Relaxed structures from a DFT study of Ti at the Σ9 (221)[1-10] symmetric tilt grain boundary in fcc Rh

They can include metastable forms and reference structures, such as a clean host or a free molecule. Learned potentials proposed many of the starting structures, and made any amorphous part.

A bicrystal and its third vector (Rh151Ti), relaxed in r2SCAN:
152
Lattice="5.3749 8.0623 0.0044 -5.3749 8.0623 0.0045 -0.0001 0.0136 24.6103" pbc="T T T"
Rh 0.669 2.046 0.544
Rh -2.016 10.106 0.545
Rh 0.67 10.106 0.545
Rh 3.36 10.109 0.544
Rh -0.673 4.207 1.098
Rh 2.013 4.206 1.101
Rh -0.673 12.267 1.113
Rh 2.016 12.268 1.101
Rh -2.016 6.541 1.68
Rh 0.67 6.541 1.684
Rh 3.358 6.545 1.675
Rh 0.671 14.607 1.68
Rh -3.362 8.724 2.364
Rh -0.673 8.724 2.366
Rh 2.016 8.724 2.36
Rh 4.702 8.727 2.367
Rh 0.67 2.916 3.012
Rh -2.022 10.974 3.015
Rh 0.676 10.974 3.015
Rh 3.359 10.979 3.012
Rh -3.362 5.168 3.605
Rh -0.673 5.166 3.605
Rh 2.016 5.168 3.61
Rh -0.673 13.228 3.589
Rh -4.706 7.391 4.245
Rh -2.018 7.39 4.247
Rh 3.36 7.391 4.245
Rh 0.672 7.39 4.251
Rh -0.673 1.564 4.905
Rh -3.352 9.638 4.891
Rh -0.673 9.634 4.911
Rh 2.006 9.638 4.886
Rh -2.02 3.828 5.517
Rh 0.674 3.828 5.522
Rh -2.012 11.896 5.521
Rh 0.666 11.896 5.521
Rh -3.371 6.05 6.152
Rh -0.673 6.047 6.154
Rh 2.025 6.05 6.156
Rh -0.673 14.126 6.163
Rh -4.71 8.263 6.8
Rh -2.019 8.263 6.787
Rh 0.673 8.263 6.787
Rh 3.364 8.263 6.796
Rh -0.673 2.462 7.394
Rh -3.37 10.505 7.395
Rh -0.673 10.529 7.399
Rh 2.024 10.505 7.39
Rh -2.024 4.706 8.053
Rh 0.678 4.706 8.057
Rh -2.003 12.791 8.056
Rh 0.657 12.791 8.056
Rh -3.372 6.93 8.69
Rh -0.673 6.929 8.698
Rh 2.026 6.93 8.695
Ti -0.673 14.974 8.781
Rh 0.663 1.112 9.284
Rh -2.023 9.184 9.286
Rh 0.677 9.184 9.286
Rh 3.365 9.175 9.284
Rh -0.673 3.374 9.923
Rh 2.023 3.383 9.935
Rh -0.673 11.436 9.93
Rh 2.006 11.446 9.935
Rh -2.013 5.549 10.627
Rh 0.667 5.549 10.632
Rh 3.361 5.538 10.622
Rh 0.668 13.6 10.627
Rh -3.369 7.902 11.189
Rh -0.673 7.898 11.183
Rh 2.023 7.902 11.193
Rh 4.702 7.888 11.198
Rh 0.668 2.005 11.758
Rh -2.019 10.059 11.757
Rh 0.673 10.059 11.757
Rh 3.361 10.067 11.758
Rh -3.36 6.054 12.852
Rh -0.673 6.051 12.851
Rh 2.014 6.054 12.857
Rh -0.673 14.096 12.855
Rh -2.016 3.888 13.399
Rh 0.67 3.888 13.403
Rh -2.018 11.942 13.408
Rh 0.672 11.942 13.408
Rh -0.673 1.563 13.994
Rh -3.362 9.611 13.994
Rh -0.673 9.613 13.988
Rh 2.016 9.611 13.989
Rh -4.707 7.43 14.667
Rh -2.018 7.431 14.671
Rh 0.672 7.431 14.676
Rh 3.361 7.43 14.667
Rh -3.362 5.178 15.315
Rh -0.673 5.179 15.314
Rh 2.016 5.178 15.319
Rh -0.673 13.238 15.321
Rh 0.672 2.931 15.914
Rh -2.017 10.989 15.915
Rh 0.671 10.989 15.915
Rh 3.357 10.993 15.914
Rh -3.361 8.768 16.56
Rh -0.673 8.766 16.552
Rh 2.015 8.768 16.555
Rh 4.702 8.77 16.555
Rh -2.016 6.525 17.207
Rh 0.67 6.525 17.211
Rh 3.358 6.526 17.207
Rh 0.671 14.588 17.211
Rh -0.673 4.264 17.821
Rh 2.015 4.263 17.825
Rh -0.673 12.326 17.825
Rh 2.014 12.326 17.825
Rh 0.671 2.046 18.458
Rh -2.017 10.107 18.458
Rh 0.671 10.107 18.458
Rh 3.358 10.109 18.458
Rh -3.361 7.891 19.086
Rh -0.673 7.891 19.086
Rh 2.015 7.891 19.09
Rh 4.702 7.89 19.086
Rh -2.017 5.628 19.699
Rh 0.671 5.628 19.703
Rh 3.358 5.628 19.699
Rh 0.671 13.691 19.703
Rh -0.673 3.387 20.357
Rh 2.014 3.387 20.363
Rh -0.673 11.45 20.359
Rh 2.015 11.449 20.363
Rh 0.671 1.163 21.002
Rh -2.017 9.227 21.002
Rh 0.671 9.227 21.002
Rh 3.358 9.226 21.002
Rh -3.361 6.975 21.589
Rh -0.673 6.976 21.589
Rh 2.015 6.975 21.594
Rh -0.673 15.038 21.595
Rh -2.016 4.726 22.238
Rh 0.67 4.726 22.242
Rh -2.015 12.788 22.242
Rh 0.669 12.788 22.242
Rh -0.673 2.542 22.921
Rh -3.361 10.604 22.931
Rh -0.673 10.604 22.928
Rh 2.014 10.604 22.927
Rh -4.704 8.267 23.509
Rh -2.017 8.267 23.504
Rh 0.672 8.267 23.504
Rh 3.358 8.267 23.505
Rh -3.359 6.106 24.059
Rh -0.673 6.107 24.059
Rh 2.013 6.106 24.063
Rh -0.673 14.168 24.063

A bicrystal and its third vector (Rh75Ti), relaxed in r2SCAN:
76
Lattice="5.3749 0 0 2.6874 8.0623 0.0079 0.0001 0.024 24.6177" pbc="T T T"
Rh 3.359 2.049 0.544
Rh 6.049 2.049 0.544
Rh 2.017 4.214 1.113
Rh 4.704 4.208 1.106
Rh 3.362 6.544 1.684
Rh 6.046 6.544 1.684
Rh 2.017 0.665 2.356
Rh 4.704 0.663 2.366
Rh 3.36 2.915 3.014
Rh 6.048 2.915 3.015
Rh 2.017 5.164 3.594
Rh 4.704 5.173 3.618
Rh 3.361 7.392 4.253
Rh 6.047 7.392 4.253
Rh 2.017 1.589 4.879
Rh 4.704 1.557 4.904
Rh 3.363 3.827 5.527
Rh 6.045 3.827 5.527
Rh 2.017 6.049 6.165
Rh 4.704 6.059 6.167
Rh 0.669 0.197 6.8
Rh 3.365 0.197 6.8
Rh 4.704 2.416 7.394
Rh 2.017 2.464 7.4
Rh 3.354 4.721 8.061
Rh 6.054 4.721 8.061
Rh 4.704 6.929 8.707
Ti 7.391 6.911 8.777
Rh 0.674 1.114 9.286
Rh 3.359 1.114 9.286
Rh 4.704 3.363 9.92
Rh 2.017 3.406 9.952
Rh 3.359 5.54 10.634
Rh 6.05 5.54 10.634
Rh 4.705 7.904 11.194
Rh 7.392 7.895 11.201
Rh 0.673 2.007 11.762
Rh 3.36 2.007 11.762
Rh 2.016 6.045 12.861
Rh 4.704 6.068 12.866
Rh 3.362 3.891 13.414
Rh 6.045 3.891 13.414
Rh 2.016 1.563 13.996
Rh 4.704 1.572 14.008
Rh 3.359 7.442 14.68
Rh 6.049 7.442 14.68
Rh 2.017 5.186 15.325
Rh 4.704 5.19 15.327
Rh 3.36 2.943 15.927
Rh 6.048 2.943 15.927
Rh 2.017 0.72 16.561
Rh 4.704 0.717 16.56
Rh 3.361 6.54 17.218
Rh 6.048 6.54 17.218
Rh 2.016 4.279 17.834
Rh 4.704 4.28 17.836
Rh 3.36 2.061 18.466
Rh 6.048 2.062 18.466
Rh 4.704 7.906 19.097
Rh 7.391 7.906 19.097
Rh 3.36 5.645 19.713
Rh 6.048 5.645 19.713
Rh 2.017 3.406 20.373
Rh 4.704 3.406 20.372
Rh 0.673 1.183 21.008
Rh 3.36 1.183 21.008
Rh 4.704 6.996 21.604
Rh 7.391 6.996 21.602
Rh 3.361 4.748 22.253
Rh 6.047 4.748 22.253
Rh 2.016 2.559 22.931
Rh 4.704 2.561 22.934
Rh 0.671 0.229 23.514
Rh 3.361 0.229 23.513
Rh 4.704 6.13 24.072
Rh 7.391 6.128 24.072

A bicrystal and its third vector (Rh37Ti), relaxed in r2SCAN:
38
Lattice="2.6874 0 0 0 8.0623 0.013 -0.0003 0.0397 24.6324" pbc="T T T"
Rh 0.671 2.049 0.542
Rh 2.015 4.209 1.114
Rh 0.671 6.54 1.682
Rh 2.015 0.657 2.351
Rh 0.671 2.908 3.015
Rh 2.015 5.164 3.601
Rh 0.671 7.394 4.255
Rh 2.015 1.576 4.881
Rh 0.671 3.819 5.535
Rh 2.015 6.056 6.163
Rh 0.671 0.178 6.824
Rh 2.015 2.415 7.401
Rh 0.671 4.763 8.068
Ti 2.017 6.913 8.768
Rh 0.671 1.091 9.283
Rh 2.015 3.404 9.931
Rh 0.671 5.548 10.636
Rh 2.015 7.915 11.21
Rh 0.671 2.033 11.764
Rh 2.014 6.085 12.879
Rh 0.67 3.921 13.425
Rh 2.014 1.604 14.013
Rh 0.67 7.476 14.689
Rh 2.014 5.218 15.338
Rh 0.67 2.976 15.943
Rh 2.014 0.75 16.569
Rh 0.671 6.572 17.228
Rh 2.014 4.312 17.848
Rh 0.671 2.094 18.478
Rh 2.014 7.938 19.108
Rh 0.671 5.678 19.725
Rh 2.014 3.439 20.386
Rh 0.671 1.215 21.018
Rh 2.014 7.03 21.615
Rh 0.671 4.782 22.266
Rh 2.014 2.593 22.946
Rh 0.671 0.263 23.524
Rh 2.014 6.163 24.085
